Relaxed structures: Fm-3m Cs2TeCl6(110) on F-43m ZnS(110)

1 cell of Cs2TeCl6(110) on 4 of ZnS(110), with [1-10] along [1-10]; the film is strained by +3.5% and +3.5% in the plane and −1.6% along its normal. The learned potential PET-MAD placed the film on the substrate, for up to three pairs of terminations. DFT then relaxed up to 6 Å on each side of the interface, with the rest of the substrate held and the rest of the film rigid, and the same atoms of each slab alone.

The interface (30 Cl, 10 Cs, 40 S, 5 Te and 40 Zn atoms), relaxed in r2SCAN+rVV10:
125
Lattice="7.595 0 0 0 10.7409 0 0 0 50.4" pbc="T T F"
S 3.796 4.121 6.717
S 7.593 4.121 6.717
S 3.796 9.491 6.717
S 7.593 9.491 6.717
Zn 1.896 3.067 7.282
Zn 5.693 3.067 7.282
Zn 1.896 8.438 7.282
Zn 5.693 8.438 7.282
Zn 0.002 5.366 8.657
Zn 3.799 5.366 8.657
Zn 0.002 10.737 8.657
Zn 3.799 10.737 8.657
S 1.9 1.343 8.758
S 5.697 1.343 8.758
S 1.9 6.714 8.758
S 5.697 6.714 8.758
S 0.001 4.047 10.615
S 3.799 4.047 10.615
S 0.001 9.418 10.615
S 3.799 9.418 10.615
Zn 1.9 2.696 10.665
Zn 5.697 2.696 10.665
Zn 1.9 8.066 10.665
Zn 5.697 8.066 10.665
Zn 0 0 12.535
Zn 3.798 0 12.535
S 1.899 1.343 12.535
S 5.696 1.343 12.535
Zn 0 5.37 12.535
Zn 3.798 5.37 12.535
S 1.899 6.713 12.535
S 5.696 6.713 12.535
Zn 1.899 2.685 14.434
Zn 5.696 2.685 14.434
S 0 4.028 14.434
S 3.798 4.028 14.434
Zn 1.899 8.056 14.434
Zn 5.696 8.056 14.434
S 0 9.398 14.434
S 3.798 9.398 14.434
Zn 0 0 16.333
Zn 3.798 0 16.333
S 1.899 1.343 16.333
S 5.696 1.343 16.333
Zn 0 5.37 16.333
Zn 3.798 5.37 16.333
S 1.899 6.713 16.333
S 5.696 6.713 16.333
Zn 1.899 2.685 18.231
Zn 5.696 2.685 18.231
S 0 4.028 18.231
S 3.798 4.028 18.231
Zn 1.899 8.056 18.231
Zn 5.696 8.056 18.231
S 0 9.398 18.231
S 3.798 9.398 18.231
S 1.894 1.339 20.128
S 5.692 1.343 20.136
Zn 3.792 5.402 20.089
Zn 7.589 5.401 20.09
Zn 3.795 10.737 20.131
Zn 7.589 10.737 20.13
S 1.893 6.749 20.156
S 5.691 6.751 20.163
S 3.782 4.004 21.955
S 7.587 4.005 21.959
Zn 1.886 2.642 22.075
Zn 5.684 2.664 22.075
Zn 1.89 8.078 22.122
Zn 5.689 8.086 22.125
S 3.789 9.42 22.059
S 7.587 9.423 22.059
Zn 0.016 5.701 23.442
Zn 3.761 5.701 23.433
Zn 0.003 0.28 23.736
Zn 3.752 0.272 23.737
S 1.88 1.507 24.048
S 5.673 1.475 24.03
S 5.684 6.721 24.032
S 1.89 6.771 24.046
Cl 3.784 9.576 25.827
Cl 7.427 9.564 25.802
Cs 5.549 1.471 27.525
Cs 5.557 7.051 27.546
Te 1.78 9.617 27.55
Cl 1.76 1.411 27.68
Cl 1.768 7.077 27.698
Cl 3.734 4.255 29.293
Cl 7.344 4.253 29.295
Cl 7.583 9.618 29.32
Cl 3.546 9.622 29.353
Cl 5.537 1.693 31.126
Te 5.537 4.253 31.106
Cl 5.542 6.816 31.131
Cs 1.745 1.625 31.159
Cs 1.745 6.879 31.166
Cl 7.364 4.249 32.901
Cl 3.713 4.255 32.903
Cl 3.567 9.619 32.948
Cl 7.511 9.626 32.949
Cl 1.748 1.458 34.73
Cs 5.536 1.538 34.731
Cl 1.734 7.047 34.732
Cs 5.541 6.967 34.731
Te 1.741 9.622 34.731
Cl 3.566 9.62 36.513
Cl 7.51 9.626 36.514
Cl 7.364 4.249 36.56
Cl 3.713 4.255 36.56
Cs 1.743 1.596 38.343
Cl 5.532 1.676 38.344
Te 5.539 4.252 38.343
Cl 5.545 6.829 38.342
Cs 1.738 6.908 38.343
Cl 3.548 9.611 40.133
Cl 7.531 9.622 40.134
Cl 7.33 4.247 40.18
Cl 3.744 4.255 40.174
Cl 1.746 1.443 41.922
Cs 5.538 1.352 41.853
Cl 1.729 7.058 41.928
Cs 5.55 7.151 41.857
Te 1.743 9.621 41.999
Cl 3.633 9.615 43.681
Cl 7.449 9.627 43.678

The strained slab of Fm-3m Cs2TeCl6(110) alone (30 Cl, 10 Cs and 5 Te atoms), relaxed in r2SCAN+rVV10:
45
Lattice="7.595 0 0 0 10.7409 0 0 0 32" pbc="T T F"
Cl 3.614 9.623 7.05
Cl 7.427 9.632 7.051
Te 1.723 9.626 8.726
Cl 1.726 1.446 8.804
Cl 1.711 7.064 8.796
Cs 5.521 1.362 8.889
Cs 5.529 7.152 8.881
Cl 3.722 4.263 10.547
Cl 7.313 4.254 10.543
Cl 3.533 9.617 10.593
Cl 7.509 9.626 10.595
Cs 1.728 1.581 12.384
Cl 5.509 1.697 12.41
Te 5.519 4.26 12.382
Cl 5.524 6.82 12.41
Cs 1.724 6.93 12.381
Cl 3.694 4.259 14.171
Cl 7.345 4.253 14.17
Cl 3.548 9.623 14.216
Cl 7.492 9.629 14.217
Cl 1.729 1.462 15.998
Cs 5.517 1.541 15.999
Cl 1.716 7.05 16
Cs 5.522 6.97 15.999
Te 1.723 9.625 15.999
Cl 3.695 4.258 17.829
Cl 7.346 4.252 17.828
Cl 3.548 9.623 17.782
Cl 7.492 9.629 17.783
Cs 1.725 1.6 19.611
Cl 5.513 1.679 19.612
Te 5.52 4.255 19.611
Cl 5.527 6.832 19.61
Cs 1.72 6.911 19.611
Cl 7.312 4.25 21.449
Cl 3.725 4.258 21.443
Cl 3.53 9.614 21.401
Cl 7.512 9.626 21.402
Cs 5.519 1.355 23.121
Cs 5.531 7.154 23.125
Cl 1.727 1.446 23.191
Cl 1.71 7.061 23.196
Te 1.724 9.625 23.268
Cl 3.615 9.618 24.95
Cl 7.43 9.63 24.946
